Relaxed structures from a DFT study of vanadium on W's site in free-standing monolayer 2H-WSe2

They can include metastable forms and reference structures, such as a clean host or a free molecule. Learned potentials proposed many of the starting structures, and made any amorphous part.

A slab (Se162VW80, net moment 1 μB), relaxed in r2SCAN+rVV10:
243
Lattice="29.6926 0 0 -14.8463 25.7145 0 0 0 19" pbc="T T F"
Se 3.303 1.907 7.83
Se 6.6 1.905 7.834
Se 9.897 1.905 7.836
Se 13.197 1.905 7.835
Se 16.497 1.904 7.835
Se 19.795 1.904 7.834
Se 23.098 1.903 7.834
Se 26.409 1.896 7.849
Se -1.645 4.78 7.821
Se 1.652 4.766 7.833
Se 4.949 4.764 7.838
Se 8.248 4.763 7.834
Se 11.548 4.762 7.835
Se 14.847 4.762 7.835
Se 18.147 4.762 7.835
Se 21.447 4.761 7.837
Se 24.747 4.759 7.835
Se -3.299 7.621 7.838
Se 0.004 7.624 7.837
Se 3.301 7.624 7.832
Se 6.599 7.621 7.835
Se 9.898 7.619 7.835
Se 13.197 7.619 7.835
Se 16.497 7.619 7.835
Se 19.796 7.618 7.835
Se 23.095 7.619 7.834
Se -4.949 10.477 7.835
Se -1.649 10.479 7.834
Se 1.651 10.48 7.835
Se 4.95 10.478 7.835
Se 8.249 10.477 7.835
Se 11.548 10.476 7.835
Se 14.847 10.476 7.835
Se 18.146 10.476 7.835
Se 21.445 10.476 7.835
Se -6.599 13.334 7.835
Se -3.299 13.334 7.835
Se 0 13.335 7.835
Se 3.299 13.335 7.834
Se 6.598 13.334 7.835
Se 9.897 13.333 7.835
Se 13.197 13.333 7.835
Se 16.496 13.333 7.835
Se 19.795 13.333 7.835
Se -8.248 16.191 7.835
Se -4.95 16.191 7.835
Se -1.65 16.192 7.835
Se 1.649 16.191 7.835
Se 4.947 16.19 7.834
Se 8.247 16.189 7.835
Se 11.546 16.189 7.835
Se 14.846 16.19 7.834
Se 18.145 16.191 7.836
Se -9.899 19.049 7.835
Se -6.6 19.049 7.835
Se -3.3 19.048 7.835
Se -0.001 19.048 7.835
Se 3.298 19.047 7.835
Se 6.596 19.045 7.835
Se 9.895 19.043 7.832
Se 13.195 19.046 7.837
Se 16.496 19.046 7.835
Se -11.552 21.909 7.837
Se -8.25 21.906 7.834
Se -4.951 21.906 7.835
Se -1.651 21.905 7.835
Se 1.649 21.905 7.835
Se 4.947 21.903 7.834
Se 8.245 21.899 7.836
Se 11.545 21.901 7.833
Se 14.847 21.9 7.829
Se 9.884 24.749 7.82
Se -9.903 24.764 7.836
Se -6.6 24.762 7.835
Se -3.3 24.762 7.835
Se -0.001 24.762 7.835
Se 3.298 24.761 7.835
Se 6.597 24.761 7.838
Se 0.004 1.878 7.879
Se -13.222 24.777 7.852
Se 13.221 24.772 7.878
W 3.295 0.01 9.5
W 6.598 0.001 9.5
W 9.897 -0.001 9.5
W 13.196 0 9.5
W 16.495 -0.001 9.5
W 19.793 0.001 9.5
W 23.1 -0.002 9.5
W -1.641 2.906 9.5
W 1.668 2.866 9.5
W 4.95 2.855 9.5
W 8.248 2.859 9.5
W 11.548 2.857 9.5
W 14.847 2.857 9.5
W 18.147 2.857 9.5
W 21.446 2.852 9.5
W 24.747 2.854 9.5
W -3.294 5.711 9.5
W -0.001 5.716 9.5
W 3.298 5.724 9.5
W 6.601 5.717 9.5
W 9.898 5.714 9.5
W 13.197 5.714 9.5
W 16.497 5.713 9.5
W 19.796 5.714 9.5
W 23.099 5.716 9.5
W -4.951 8.573 9.5
W -1.648 8.577 9.5
W 1.655 8.576 9.5
W 4.95 8.574 9.5
W 8.249 8.573 9.5
W 11.548 8.571 9.5
W 14.847 8.571 9.5
W 18.147 8.571 9.5
W 21.446 8.57 9.5
W -6.598 11.43 9.5
W -3.298 11.429 9.5
W 0 11.43 9.5
W 3.3 11.432 9.5
W 6.599 11.429 9.5
W 9.898 11.428 9.5
W 13.197 11.428 9.5
W 16.496 11.428 9.5
W 19.795 11.428 9.5
W -8.248 14.286 9.5
W -4.949 14.287 9.5
W -1.65 14.287 9.5
W 1.65 14.287 9.5
W 4.948 14.286 9.5
W 8.248 14.285 9.5
W 11.546 14.284 9.5
W 14.847 14.285 9.5
W 18.146 14.286 9.5
W -9.897 17.144 9.5
W -6.599 17.144 9.5
W -3.3 17.144 9.5
W -0.001 17.143 9.5
W 3.299 17.143 9.5
W 6.596 17.141 9.5
W 9.896 17.142 9.5
W 13.196 17.14 9.5
W 16.494 17.142 9.5
W -11.548 20 9.5
W -8.25 20.002 9.5
W -4.95 20.001 9.5
W -1.65 20 9.5
W 1.648 20 9.5
W 4.947 20 9.5
W 8.247 19.994 9.5
W 11.538 19.996 9.5
W 14.848 20 9.5
W 13.2 22.838 9.5
W -9.898 22.858 9.5
W -6.6 22.858 9.5
W -3.3 22.858 9.5
W -0.001 22.857 9.5
W 3.299 22.856 9.5
W 6.595 22.853 9.5
W 9.895 22.857 9.499
W 16.483 22.855 9.5
V -14.8 25.688 9.5
W 11.511 25.682 9.5
Se 0.004 1.878 11.121
Se -13.222 24.777 11.148
Se 13.221 24.772 11.121
Se 3.303 1.907 11.17
Se 6.6 1.905 11.165
Se 9.897 1.905 11.164
Se 13.197 1.905 11.165
Se 16.497 1.904 11.164
Se 19.795 1.904 11.166
Se 23.098 1.903 11.165
Se 26.41 1.896 11.151
Se -1.645 4.78 11.18
Se 1.652 4.766 11.167
Se 4.949 4.764 11.162
Se 8.248 4.763 11.165
Se 11.548 4.762 11.165
Se 14.847 4.762 11.165
Se 18.147 4.762 11.165
Se 21.447 4.761 11.163
Se 24.747 4.759 11.165
Se -3.299 7.621 11.162
Se 0.004 7.624 11.163
Se 3.302 7.624 11.168
Se 6.599 7.621 11.165
Se 9.898 7.619 11.164
Se 13.197 7.619 11.165
Se 16.497 7.619 11.164
Se 19.796 7.618 11.165
Se 23.095 7.619 11.166
Se -4.949 10.477 11.165
Se -1.649 10.479 11.166
Se 1.651 10.48 11.165
Se 4.95 10.478 11.165
Se 8.249 10.477 11.165
Se 11.548 10.476 11.165
Se 14.847 10.476 11.165
Se 18.146 10.476 11.165
Se 21.445 10.476 11.164
Se -6.599 13.334 11.165
Se -3.299 13.334 11.164
Se 0 13.335 11.165
Se 3.299 13.335 11.165
Se 6.598 13.334 11.165
Se 9.897 13.333 11.165
Se 13.197 13.333 11.164
Se 16.496 13.333 11.165
Se 19.795 13.333 11.165
Se -8.248 16.191 11.165
Se -4.95 16.191 11.165
Se -1.65 16.192 11.165
Se 1.649 16.191 11.165
Se 4.947 16.19 11.165
Se 8.247 16.189 11.165
Se 11.546 16.189 11.165
Se 14.846 16.19 11.165
Se 18.145 16.191 11.164
Se -9.899 19.049 11.165
Se -6.6 19.049 11.164
Se -3.3 19.048 11.165
Se -0.001 19.048 11.165
Se 3.298 19.047 11.165
Se 6.596 19.045 11.165
Se 9.895 19.044 11.167
Se 13.194 19.046 11.162
Se 16.496 19.046 11.165
Se -11.552 21.909 11.163
Se -8.25 21.906 11.165
Se -4.95 21.906 11.164
Se -1.651 21.905 11.165
Se 1.649 21.905 11.164
Se 4.947 21.903 11.166
Se 8.245 21.9 11.163
Se 11.545 21.901 11.166
Se 14.847 21.9 11.171
Se 9.884 24.749 11.179
Se -9.903 24.764 11.163
Se -6.6 24.762 11.165
Se -3.3 24.762 11.165
Se -0.001 24.762 11.165
Se 3.298 24.761 11.165
Se 6.597 24.761 11.162

A slab (Se72VW35, charge -1), relaxed in rev-vdW-DF2:
108
Lattice="19.8263 0 0 -9.9132 17.1701 0 0 0 19" pbc="T T F"
Se 3.301 1.906 7.82
Se 6.606 1.905 7.821
Se 9.913 1.906 7.82
Se 13.22 1.906 7.82
Se 16.526 1.906 7.819
Se -1.648 4.767 7.817
Se 1.649 4.767 7.818
Se 4.954 4.769 7.822
Se 8.26 4.769 7.821
Se 11.566 4.769 7.821
Se 14.873 4.769 7.821
Se -3.303 7.631 7.82
Se 0 7.631 7.821
Se 3.303 7.631 7.82
Se 6.608 7.632 7.821
Se 9.913 7.632 7.821
Se 13.219 7.632 7.821
Se -4.956 10.494 7.82
Se -1.652 10.493 7.82
Se 1.652 10.493 7.819
Se 4.956 10.494 7.819
Se 8.26 10.495 7.821
Se 11.567 10.496 7.821
Se -6.609 13.359 7.817
Se -3.305 13.355 7.82
Se 0 13.354 7.819
Se 3.305 13.354 7.819
Se 6.609 13.359 7.816
Se 9.913 13.358 7.819
Se -4.961 16.214 7.817
Se -1.653 16.215 7.82
Se 1.653 16.215 7.819
Se 4.961 16.215 7.815
Se 0 1.87 7.852
Se -8.294 16.235 7.852
Se 8.293 16.235 7.851
V -0.001 0 9.5
W 3.31 0 9.5
W 16.516 0.001 9.499
W -1.656 2.867 9.5
W 1.656 2.866 9.501
W 4.954 2.86 9.501
W 8.26 2.86 9.501
W 11.566 2.86 9.5
W 14.872 2.861 9.5
W -3.3 5.724 9.501
W 0 5.723 9.501
W 3.3 5.724 9.501
W 6.607 5.724 9.501
W 9.913 5.723 9.501
W 13.219 5.724 9.5
W -4.955 8.586 9.501
W -1.651 8.586 9.501
W 1.652 8.586 9.501
W 4.955 8.586 9.501
W 8.26 8.586 9.5
W 11.567 8.586 9.501
W -3.303 11.447 9.501
W 0 11.447 9.5
W 3.303 11.446 9.5
W 9.913 11.449 9.5
W -6.606 11.451 9.5
W 6.606 11.45 9.5
W -8.259 14.303 9.5
W -4.957 14.309 9.5
W -1.651 14.307 9.5
W 1.651 14.307 9.5
W 4.957 14.309 9.499
W 8.259 14.303 9.499
W -3.306 17.165 9.5
W 0 17.168 9.5
W 3.306 17.166 9.499
Se 0 1.87 11.149
Se -8.294 16.235 11.148
Se 8.293 16.235 11.148
Se 3.301 1.905 11.181
Se 6.607 1.905 11.18
Se 9.913 1.906 11.18
Se 13.22 1.905 11.179
Se 16.525 1.905 11.18
Se -1.649 4.767 11.184
Se 1.649 4.767 11.185
Se 4.954 4.769 11.181
Se 8.26 4.769 11.18
Se 11.567 4.768 11.18
Se 14.873 4.768 11.18
Se -3.303 7.631 11.181
Se 0 7.631 11.181
Se 3.303 7.631 11.182
Se 6.608 7.632 11.181
Se 9.913 7.632 11.18
Se 13.219 7.632 11.181
Se -4.956 10.494 11.181
Se -1.652 10.493 11.182
Se 1.652 10.493 11.181
Se 4.956 10.495 11.181
Se 8.26 10.496 11.179
Se 11.566 10.496 11.18
Se -6.609 13.359 11.184
Se -3.305 13.355 11.181
Se 0 13.354 11.181
Se 3.305 13.355 11.179
Se 6.609 13.359 11.183
Se 9.913 13.359 11.181
Se -4.961 16.214 11.184
Se -1.653 16.215 11.181
Se 1.653 16.215 11.18
Se 4.961 16.214 11.183

A slab (Se162VW80, charge -1), relaxed in r2SCAN+rVV10:
243
Lattice="29.6926 0 0 -14.8463 25.7145 0 0 0 19" pbc="T T F"
Se 3.296 1.903 7.836
Se 6.596 1.903 7.837
Se 9.897 1.905 7.836
Se 13.197 1.905 7.836
Se 16.496 1.905 7.836
Se 19.795 1.904 7.836
Se 23.096 1.903 7.836
Se 26.397 1.903 7.835
Se -1.646 4.76 7.833
Se 1.646 4.759 7.834
Se 4.946 4.761 7.838
Se 8.247 4.761 7.837
Se 11.547 4.762 7.836
Se 14.846 4.762 7.836
Se 18.145 4.762 7.836
Se 21.445 4.762 7.836
Se 24.747 4.761 7.837
Se -3.298 7.619 7.836
Se 0 7.619 7.837
Se 3.298 7.619 7.836
Se 6.598 7.619 7.836
Se 9.898 7.619 7.836
Se 13.197 7.619 7.836
Se 16.496 7.619 7.836
Se 19.795 7.619 7.836
Se 23.095 7.62 7.836
Se -4.949 10.476 7.836
Se -1.65 10.476 7.836
Se 1.65 10.476 7.836
Se 4.949 10.476 7.836
Se 8.248 10.476 7.836
Se 11.547 10.476 7.836
Se 14.846 10.476 7.836
Se 18.145 10.476 7.836
Se 21.445 10.476 7.836
Se -6.598 13.334 7.836
Se -3.299 13.334 7.836
Se 0 13.334 7.836
Se 3.299 13.334 7.836
Se 6.598 13.334 7.836
Se 9.897 13.334 7.836
Se 13.197 13.334 7.836
Se 16.496 13.334 7.836
Se 19.795 13.334 7.836
Se -8.248 16.191 7.836
Se -4.949 16.191 7.836
Se -1.65 16.191 7.836
Se 1.65 16.191 7.836
Se 4.949 16.191 7.836
Se 8.248 16.191 7.836
Se 11.547 16.191 7.836
Se 14.846 16.191 7.836
Se 18.146 16.191 7.836
Se -9.897 19.049 7.836
Se -6.598 19.048 7.836
Se -3.299 19.048 7.836
Se 0 19.048 7.836
Se 3.299 19.048 7.836
Se 6.598 19.048 7.836
Se 9.897 19.049 7.836
Se 13.196 19.05 7.837
Se 16.497 19.051 7.837
Se -11.547 21.909 7.833
Se -8.248 21.905 7.837
Se -4.949 21.905 7.836
Se -1.65 21.905 7.836
Se 1.65 21.905 7.836
Se 4.949 21.905 7.836
Se 8.248 21.905 7.836
Se 11.548 21.909 7.832
Se 14.846 21.909 7.835
Se -9.902 24.76 7.833
Se -6.599 24.761 7.836
Se -3.299 24.762 7.836
Se 0 24.762 7.836
Se 3.299 24.762 7.836
Se 6.599 24.761 7.835
Se 9.901 24.76 7.832
Se 0 1.867 7.868
Se -13.229 24.781 7.868
Se 13.229 24.781 7.867
V -0.001 0 9.5
W 3.305 0.001 9.5
W 9.898 0 9.5
W 13.197 0 9.5
W 16.496 0 9.5
W 19.795 -0.001 9.5
W 26.387 0.001 9.499
W -1.653 2.862 9.5
W 1.653 2.862 9.501
W 4.947 2.856 9.501
W 8.248 2.856 9.501
W 11.547 2.857 9.5
W 14.846 2.857 9.5
W 18.146 2.857 9.5
W 21.445 2.856 9.5
W 24.746 2.856 9.5
W -3.294 5.715 9.501
W 0 5.714 9.501
W 3.295 5.715 9.501
W 6.597 5.715 9.501
W 9.898 5.714 9.5
W 13.197 5.714 9.5
W 16.496 5.714 9.5
W 19.795 5.714 9.5
W 23.096 5.715 9.5
W -4.948 8.572 9.501
W -1.649 8.572 9.501
W 1.649 8.572 9.501
W 4.949 8.572 9.5
W 8.248 8.572 9.5
W 11.547 8.572 9.5
W 14.846 8.572 9.5
W 18.145 8.572 9.5
W 21.445 8.572 9.5
W -6.598 11.429 9.5
W -3.299 11.429 9.5
W 0 11.429 9.5
W 3.299 11.429 9.5
W 6.598 11.429 9.5
W 9.897 11.429 9.5
W 13.197 11.429 9.5
W 16.496 11.429 9.5
W 19.795 11.429 9.5
W -8.248 14.286 9.5
W -4.949 14.286 9.5
W -1.65 14.286 9.5
W 1.65 14.286 9.5
W 4.949 14.286 9.5
W 8.248 14.286 9.5
W 11.547 14.286 9.5
W 14.846 14.286 9.5
W 18.145 14.286 9.5
W -9.898 17.143 9.5
W -6.598 17.143 9.5
W -3.299 17.143 9.5
W 0 17.143 9.5
W 3.299 17.143 9.5
W 6.598 17.143 9.5
W 9.897 17.144 9.501
W 13.196 17.144 9.5
W 16.497 17.144 9.501
W -11.544 20.004 9.5
W -8.247 20 9.501
W -4.949 20 9.5
W -1.65 20 9.5
W 1.65 20 9.5
W 4.949 20 9.5
W 8.247 20 9.5
W 11.544 20.004 9.5
W 14.846 20.003 9.5
W -13.194 22.852 9.5
W -9.898 22.858 9.5
W -6.598 22.857 9.5
W -3.299 22.857 9.5
W 0 22.857 9.5
W 3.299 22.857 9.5
W 6.598 22.857 9.5
W 9.898 22.858 9.499
W 13.194 22.852 9.499
W -8.25 25.71 9.5
W 8.25 25.71 9.499
Se 0 1.867 11.133
Se -13.23 24.781 11.132
Se 13.229 24.781 11.132
Se 3.296 1.902 11.165
Se 6.596 1.902 11.164
Se 9.897 1.905 11.165
Se 13.197 1.905 11.165
Se 16.496 1.905 11.165
Se 19.795 1.904 11.165
Se 23.097 1.902 11.163
Se 26.397 1.902 11.164
Se -1.646 4.759 11.168
Se 1.646 4.759 11.168
Se 4.946 4.761 11.164
Se 8.247 4.761 11.165
Se 11.547 4.762 11.165
Se 14.846 4.762 11.165
Se 18.145 4.762 11.165
Se 21.445 4.761 11.164
Se 24.747 4.761 11.164
Se -3.298 7.619 11.165
Se 0 7.619 11.165
Se 3.298 7.619 11.165
Se 6.598 7.619 11.165
Se 9.898 7.619 11.165
Se 13.197 7.619 11.165
Se 16.496 7.619 11.165
Se 19.795 7.619 11.165
Se 23.095 7.619 11.165
Se -4.949 10.476 11.165
Se -1.649 10.476 11.165
Se 1.65 10.476 11.165
Se 4.949 10.476 11.165
Se 8.248 10.476 11.165
Se 11.547 10.476 11.165
Se 14.846 10.476 11.165
Se 18.145 10.476 11.165
Se 21.445 10.476 11.165
Se -6.598 13.334 11.165
Se -3.299 13.334 11.165
Se 0 13.334 11.165
Se 3.299 13.334 11.165
Se 6.598 13.334 11.165
Se 9.897 13.334 11.165
Se 13.197 13.334 11.165
Se 16.496 13.334 11.165
Se 19.795 13.334 11.165
Se -8.248 16.191 11.165
Se -4.949 16.191 11.165
Se -1.65 16.191 11.165
Se 1.65 16.191 11.165
Se 4.949 16.191 11.165
Se 8.248 16.191 11.165
Se 11.547 16.191 11.165
Se 14.846 16.191 11.165
Se 18.146 16.191 11.165
Se -9.897 19.049 11.165
Se -6.598 19.048 11.165
Se -3.299 19.048 11.165
Se 0 19.048 11.165
Se 3.299 19.048 11.165
Se 6.598 19.048 11.165
Se 9.897 19.049 11.165
Se 13.196 19.051 11.163
Se 16.497 19.051 11.164
Se -11.548 21.909 11.168
Se -8.248 21.905 11.164
Se -4.949 21.905 11.165
Se -1.65 21.905 11.165
Se 1.65 21.905 11.165
Se 4.949 21.905 11.165
Se 8.248 21.905 11.163
Se 11.547 21.91 11.167
Se 14.846 21.909 11.164
Se -9.902 24.76 11.168
Se -6.599 24.761 11.165
Se -3.299 24.762 11.165
Se 0 24.762 11.165
Se 3.299 24.762 11.165
Se 6.599 24.761 11.164
Se 9.902 24.76 11.167
